Relaxed crystal structures

TlCaBr3 (Pnma), relaxed in r2SCAN+rVV10:
{"group": "Pnma", "cell": {"a": 8.04, "b": 10.952, "c": 7.402}, "sites": [["Tl", "4c", 0.0877, 0.25, 0.4669], ["Ca", "4a", 0, 0, 0], ["Br", "4c", 0.4785, 0.25, 0.6094], ["Br", "8d", 0.1899, 0.5506, 0.6797]]}

TlCaBr3 (Pnma), relaxed in r2SCAN:
{"group": "Pnma", "cell": {"a": 8.065, "b": 11.044, "c": 7.563}, "sites": [["Tl", "4c", 0.0808, 0.25, 0.472], ["Ca", "4a", 0, 0, 0], ["Br", "4c", 0.4768, 0.25, 0.6058], ["Br", "8d", 0.1944, 0.5508, 0.6876]]}

LiPbBr3 (Pnma), relaxed in r2SCAN+rVV10:
{"group": "Pnma", "cell": {"a": 7.687, "b": 10.016, "c": 6.846}, "sites": [["Pb", "4c", 0.0929, 0.25, 0.4652], ["Li", "4a", 0, 0, 0], ["Br", "4c", 0.4688, 0.25, 0.6262], ["Br", "8d", 0.1819, 0.5579, 0.6734]]}

LiSrBr3 (Pnma), relaxed in r2SCAN+rVV10:
{"group": "Pnma", "cell": {"a": 7.753, "b": 9.982, "c": 6.862}, "sites": [["Sr", "4c", 0.107, 0.25, 0.4598], ["Li", "4a", 0, 0, 0], ["Br", "4c", 0.4721, 0.25, 0.621], ["Br", "8d", 0.1818, 0.5577, 0.6741]]}

TlCaIBr2 (Pnma), relaxed in r2SCAN+rVV10:
{"group": "Pnma", "cell": {"a": 8.015, "b": 11.927, "c": 7.287}, "sites": [["Tl", "4c", 0.0859, 0.25, 0.4206], ["Ca", "4a", 0, 0, 0], ["I", "4c", 0.4772, 0.25, 0.6211], ["Br", "8d", 0.1876, 0.5506, 0.6754]]}

TlSrBr3 (Pnma), relaxed in r2SCAN+rVV10:
{"group": "Pnma", "cell": {"a": 8.422, "b": 11.212, "c": 7.481}, "sites": [["Tl", "4c", 0.096, 0.25, 0.4601], ["Sr", "4a", 0, 0, 0], ["Br", "4c", 0.4564, 0.25, 0.6404], ["Br", "8d", 0.1827, 0.5623, 0.6652]]}

TlMgBrCl2 (P4/mbm), relaxed in r2SCAN+rVV10:
{"group": "P4/mbm", "cell": {"a": 6.837, "c": 5.423}, "sites": [["Tl", "2c", 0, 0.5, 0.5], ["Mg", "2a", 0, 0, 0], ["Br", "2b", 0, 0, 0.5], ["Cl", "4g", 0.1963, 0.6963, 0]]}
